Relaxed surfaces of Sr2PN3 (Cmce)

Miller indices refer to the conventional cell with roughly a = 5.4 Å, b = 10.9 Å, c = 12.2 Å. A slab's termination, or an adsorbate's site, needn't be the most stable one. Unless it was free, the lattice is the bulk crystal's, which may come from another functional.

A (010) slab (24 N, 8 P and 16 Sr atoms), relaxed in r2SCAN+rVV10:
48
Lattice="5.344 0 0 0 11.8924 0 0 0 24.9734" pbc="T T F"
Sr 0 1.593 7.822
Sr 2.672 4.353 7.822
N 2.672 1.715 8.081
N 0 4.232 8.081
Sr 0 6.84 8.547
Sr 2.672 10.998 8.547
N 2.672 6.642 8.883
N 0 11.197 8.883
N 1.336 8.919 9.49
N 4.008 8.919 9.49
P 2.672 1.998 9.689
P 0 3.948 9.689
P 2.672 7.942 9.858
P 0 9.896 9.858
N 1.336 2.973 10.121
N 4.008 2.973 10.121
N 2.672 0.704 10.672
N 0 5.242 10.672
Sr 0 0.898 11.028
Sr 2.672 5.048 11.028
N 2.672 7.606 11.471
N 0 10.233 11.471
Sr 0 7.653 11.861
Sr 2.672 10.186 11.861
Sr 2.672 1.707 13.112
Sr 0 4.239 13.112
N 0 1.66 13.503
N 2.672 4.287 13.503
Sr 2.672 6.844 13.945
Sr 0 10.995 13.945
N 0 6.651 14.302
N 2.672 11.188 14.302
N 1.336 8.919 14.852
N 4.008 8.919 14.852
P 0 1.996 15.116
P 2.672 3.95 15.116
P 0 7.945 15.284
P 2.672 9.894 15.284
N 1.336 2.973 15.484
N 4.008 2.973 15.484
N 0 0.696 16.09
N 2.672 5.251 16.09
Sr 2.672 0.894 16.426
Sr 0 5.052 16.426
N 0 7.661 16.892
N 2.672 10.178 16.892
Sr 2.672 7.539 17.151
Sr 0 10.299 17.151

A (101) slab (60 N, 20 P and 40 Sr atoms), relaxed in r2SCAN+rVV10:
120
Lattice="10.7945 0 0 0 13.0379 0 0 0 26.7876" pbc="T T F"
N 9.755 4.734 8.002
Sr 4.737 4.828 8.02
N 1.04 11.253 8.002
Sr 6.058 11.347 8.02
P 8.229 5.049 8.119
P 2.565 11.568 8.119
N 7.113 3.923 8.214
Sr 1.428 4.177 8.189
N 3.682 10.442 8.214
Sr 9.366 10.696 8.189
N 2.721 6.439 8.479
N 8.073 12.958 8.479
N 7.663 6.506 8.598
N 3.131 13.025 8.598
Sr 9.311 2.2 8.731
Sr 1.483 8.719 8.731
N 3.6 2.688 8.768
N 7.194 9.207 8.768
Sr 5.94 1.699 9.248
N 1.025 1.809 9.206
Sr 4.855 8.218 9.248
N 9.769 8.328 9.206
P 2.61 1.511 9.296
P 8.185 8.03 9.296
P 2.838 6.165 10.094
P 7.957 12.684 10.094
Sr 10.211 5.997 10.278
Sr 0.583 12.516 10.278
N 4.446 5.859 10.41
N 6.349 12.378 10.41
N 1.784 5.019 10.635
N 9.011 11.538 10.635
Sr 6.878 5.205 10.724
Sr 3.916 11.724 10.724
N 3.037 1.146 10.936
N 8.431 1.102 10.926
N 2.363 7.621 10.926
N 7.757 7.665 10.936
N 9.005 3.706 11.223
N 1.79 10.225 11.223
Sr 3.872 3.551 11.364
Sr 6.922 10.07 11.364
N 6.401 2.813 11.6
Sr 0.585 2.86 11.627
N 4.394 9.332 11.6
Sr 10.21 9.379 11.627
P 8.014 2.532 11.74
P 2.78 9.051 11.74
P 2.604 0.798 12.558
P 8.191 7.317 12.558
N 1.006 0.493 12.691
Sr 6.018 0.514 12.724
Sr 4.776 7.033 12.724
N 9.789 7.012 12.691
Sr 1.512 6.299 13.017
Sr 9.283 12.818 13.017
N 7.195 6.148 13.096
N 3.6 12.667 13.096
N 3.015 2.216 13.394
N 8.388 2.216 13.394
N 2.407 8.735 13.394
N 7.78 8.735 13.394
N 3.6 4.804 13.691
N 7.195 11.323 13.691
Sr 9.283 4.652 13.77
Sr 1.512 11.171 13.77
N 1.006 3.94 14.096
Sr 6.018 3.919 14.064
Sr 4.776 10.438 14.064
N 9.789 10.459 14.096
P 2.604 3.635 14.23
P 8.191 10.154 14.23
P 8.014 1.901 15.048
P 2.78 8.42 15.048
Sr 0.585 1.573 15.161
N 6.401 1.62 15.188
N 4.394 8.139 15.188
Sr 10.21 8.092 15.161
Sr 3.872 0.882 15.424
Sr 6.922 7.401 15.424
N 9.005 0.726 15.565
N 1.79 7.245 15.565
N 3.037 3.287 15.852
N 8.431 3.33 15.862
N 2.363 9.849 15.862
N 7.757 9.806 15.852
Sr 3.916 5.747 16.064
Sr 6.878 12.265 16.064
N 9.011 5.933 16.153
N 1.784 12.452 16.153
N 6.349 5.093 16.378
N 4.446 11.612 16.378
Sr 0.583 4.955 16.51
Sr 10.211 11.474 16.51
P 7.957 4.787 16.694
P 2.838 11.306 16.694
Sr 5.94 2.733 17.54
P 2.61 2.921 17.492
Sr 4.855 9.252 17.54
P 8.185 9.44 17.492
N 1.025 2.624 17.582
N 9.769 9.143 17.582
N 3.6 1.745 18.02
N 7.194 8.264 18.02
Sr 9.311 2.233 18.057
Sr 1.483 8.752 18.057
N 3.131 4.446 18.19
N 7.663 10.965 18.19
N 8.073 4.513 18.309
N 2.721 11.032 18.309
Sr 1.428 0.256 18.599
N 7.113 0.51 18.574
Sr 9.366 6.775 18.599
N 3.682 7.029 18.574
P 2.565 5.902 18.669
P 8.229 12.421 18.669
Sr 6.058 6.124 18.768
N 1.04 6.218 18.786
Sr 4.737 12.643 18.768
N 9.755 12.737 18.786

A (001) slab (12 N, 4 P and 8 Sr atoms), relaxed in r2SCAN+rVV10:
24
Lattice="5.344 0 0 2.672 5.3972 0 0 0 25.8553" pbc="T T F"
N 5.344 1.757 7.728
Sr 2.672 1.36 7.904
N 5.344 4.415 8.689
Sr 2.672 4.861 8.755
P 5.344 2.802 8.933
N 1.35 2.369 9.93
N 3.994 2.369 9.93
P 2.672 2.78 10.914
N 2.672 4.388 11.256
Sr 5.344 4.769 11.263
Sr 5.344 1.512 12.018
N 2.672 1.783 12.2
N 5.344 3.614 13.655
Sr 2.672 3.886 13.837
Sr 2.672 0.628 14.592
N 5.344 1.009 14.599
P 5.344 2.617 14.941
N 4.022 3.028 15.925
N 6.666 3.028 15.925
P 2.672 2.595 16.922
Sr 5.344 0.536 17.1
N 2.672 0.982 17.167
Sr 5.344 4.037 17.952
N 2.672 3.641 18.127

A (111) slab (36 N, 12 P and 24 Sr atoms), relaxed in r2SCAN+rVV10:
72
Lattice="6.0224 0 0 2.371 12.8206 0 0 0 27.9638" pbc="T T F"
Sr 3.43 0.084 7.78
N 6.479 3.802 7.852
P 1.181 2.444 8.099
Sr 5.548 6.161 8.138
N 0.234 1.13 8.234
N 7.673 11.434 8.306
N 1.914 7.227 8.528
Sr 3.207 9.433 8.489
N 2.687 2.328 8.575
P 2.562 12.446 9.12
Sr 2.35 4.93 9.347
N 5.613 8.316 9.458
N 4.052 11.943 9.541
Sr 4.91 2.717 9.841
P 7.142 7.813 9.842
Sr 6.162 10.659 10.369
N 5.289 0.17 10.477
N 4.599 5.15 10.545
N 2.026 8.899 10.703
N 7.004 6.415 10.902
Sr 1.889 1.316 10.979
N 0.867 3.777 11.303
P 6.01 5.156 11.386
Sr 4.148 7.566 11.382
P 4.965 0.513 12.124
Sr 3.082 10.886 12.066
N 4.072 1.872 12.198
N 6.336 12.058 12.633
Sr 2.995 4.338 12.672
N 5.22 9.625 12.756
N 0.354 0.529 12.956
N 5.709 5.477 13.032
Sr 7.112 7.766 13.043
P 6.145 10.655 13.596
Sr 5.934 3.014 13.702
N 3.357 6.597 13.859
N 7.598 10.099 14.105
Sr 2.65 0.861 14.261
P 4.809 6.041 14.367
Sr 3.843 8.93 14.92
N 5.245 11.219 14.932
N 2.207 3.346 15.008
N 5.734 7.071 15.208
N 4.618 4.638 15.331
Sr 7.96 12.358 15.292
N 4.512 2.003 15.766
P 3.618 3.362 15.84
Sr 1.85 5.81 15.898
Sr 6.806 9.13 16.582
P 4.944 11.54 16.578
N 1.694 0.098 16.661
Sr 0.672 2.56 16.985
N 3.95 10.281 17.062
N 2.906 7.797 17.261
N 6.355 11.546 17.418
N 3.295 3.705 17.487
Sr 4.792 6.037 17.594
Sr 3.673 1.158 18.123
P 3.813 8.883 18.122
N 0.88 4.753 18.423
N 5.341 8.38 18.505
Sr 2.582 11.766 18.617
P 2.37 4.25 18.843
N 5.896 1.548 19.389
N 3.018 9.469 19.436
Sr 1.725 7.263 19.475
N 2.327 2.745 19.729
N 3.282 5.262 19.658
Sr 5.407 10.535 19.826
P 1.38 1.431 19.865
N 2.104 0.074 20.112
Sr 5.153 3.791 20.184

A (021) slab (36 N, 12 P and 24 Sr atoms), relaxed in r2SCAN+rVV10:
72
Lattice="5.344 0 0 2.672 13.0599 0 0 0 32.5464" pbc="T T F"
Sr 5.344 6.013 7.78
N 2.672 6.111 8.015
Sr 2.672 3.694 8.91
N 5.344 3.94 9.107
P 2.672 6.67 9.536
N 2.672 8.217 9.957
P 5.344 4.909 10.443
N 1.306 5.985 10.364
N 4.038 5.985 10.364
Sr 5.344 8.158 10.462
Sr 5.344 1.843 10.651
N 2.672 2.255 10.883
N 5.344 4.204 11.896
Sr 2.672 4.611 12.117
P 2.672 1.541 12.335
Sr 5.344 11.356 12.339
N 1.337 0.511 12.421
N 4.007 0.511 12.421
Sr 2.672 8.704 12.513
N 2.672 11.258 12.74
N 5.344 8.753 12.871
P 2.672 12.817 13.14
N 2.672 2.532 13.645
Sr 5.344 6.2 13.671
Sr 5.344 2.616 13.991
N 2.672 6.371 13.997
P 5.344 9.116 14.486
N 5.344 0.115 14.744
N 5.344 10.691 14.862
Sr 2.672 0.329 15.057
N 4.017 8.389 15.246
N 6.671 8.389 15.246
P 2.672 7.347 15.302
Sr 2.672 10.641 15.267
Sr 2.672 4.245 15.588
N 5.344 4.519 15.783
N 2.672 6.634 16.764
Sr 5.344 6.908 16.959
P 5.344 3.805 17.244
Sr 5.344 0.512 17.279
N 1.345 2.764 17.3
N 3.999 2.764 17.3
Sr 5.344 10.823 17.489
N 2.672 0.462 17.684
N 2.672 11.037 17.803
P 2.672 2.037 18.06
N 5.344 4.782 18.55
Sr 2.672 8.536 18.555
Sr 2.672 4.953 18.876
N 5.344 8.62 18.901
P 2.672 11.396 19.406
N 2.672 2.4 19.675
N 2.672 12.954 19.807
Sr 5.344 2.448 20.033
N 4.009 10.642 20.125
N 6.679 10.642 20.125
P 5.344 9.612 20.212
Sr 5.344 12.856 20.208
Sr 5.344 6.541 20.43
N 2.672 6.949 20.65
N 5.344 8.897 21.663
Sr 2.672 9.309 21.896
Sr 2.672 2.995 22.084
P 2.672 6.244 22.104
N 1.366 5.167 22.183
N 3.978 5.167 22.183
N 5.344 2.936 22.589
P 5.344 4.482 23.011
N 2.672 7.213 23.439
Sr 5.344 7.459 23.636
N 5.344 5.041 24.532
Sr 2.672 5.139 24.766

A (011) slab (36 N, 12 P and 24 Sr atoms), relaxed in r2SCAN+rVV10:
72
Lattice="5.344 0 0 0 16.0608 0 0 0 28.584" pbc="T T F"
N 1.36 3.017 8.069
N 3.984 3.017 8.069
P 2.672 3.904 8.091
N 2.672 5.409 8.509
Sr 2.672 0.799 8.79
Sr 0 5.594 8.934
P 0 2.55 9.017
N 0 0.962 9.152
Sr 2.672 7.819 9.94
Sr 0 14.558 9.877
N 0 7.806 10.056
N 2.672 14.772 10.188
N 0 3.454 10.369
Sr 0 10.323 10.427
N 2.672 10.228 10.689
Sr 2.672 3.705 10.896
N 2.672 1.176 11.432
Sr 2.672 12.502 11.607
P 2.672 15.596 11.59
P 0 7.567 11.654
Sr 0 1.221 11.842
N 0 12.89 11.82
N 1.349 6.568 11.99
N 3.995 6.568 11.99
N 0 8.885 12.613
N 1.332 15.201 12.559
N 4.012 15.201 12.559
Sr 0 4.53 12.852
P 0 14.154 12.855
P 2.672 6.187 12.98
Sr 2.672 9.273 12.97
N 2.672 4.558 13.169
Sr 2.672 1.93 13.933
Sr 0 11.239 13.948
N 0 2.305 14.206
N 2.672 11.578 14.15
N 2.672 7.026 14.378
N 0 13.814 14.434
Sr 2.672 14.153 14.636
Sr 0 7.401 14.651
N 0 4.773 15.415
Sr 0 0.059 15.614
P 0 3.145 15.604
Sr 2.672 4.801 15.732
P 2.672 11.238 15.729
N 2.672 0.446 15.971
N 1.34 10.191 16.025
N 4.004 10.191 16.025
N 1.323 2.764 16.594
N 4.021 2.764 16.594
Sr 2.672 8.11 16.742
N 2.672 12.502 16.764
P 2.672 1.765 16.93
P 0 9.796 16.994
Sr 0 12.89 16.977
N 0 8.155 17.152
Sr 0 5.626 17.688
N 0 15.164 17.895
N 2.672 5.878 18.215
Sr 2.672 15.069 18.157
N 0 10.62 18.396
N 2.672 1.526 18.528
Sr 0 1.513 18.644
Sr 2.672 10.834 18.707
N 2.672 8.369 19.432
Sr 2.672 3.738 19.65
P 2.672 6.781 19.567
Sr 0 8.533 19.794
N 0 3.923 20.075
P 0 5.427 20.493
N 1.312 6.314 20.515
N 4.032 6.314 20.515
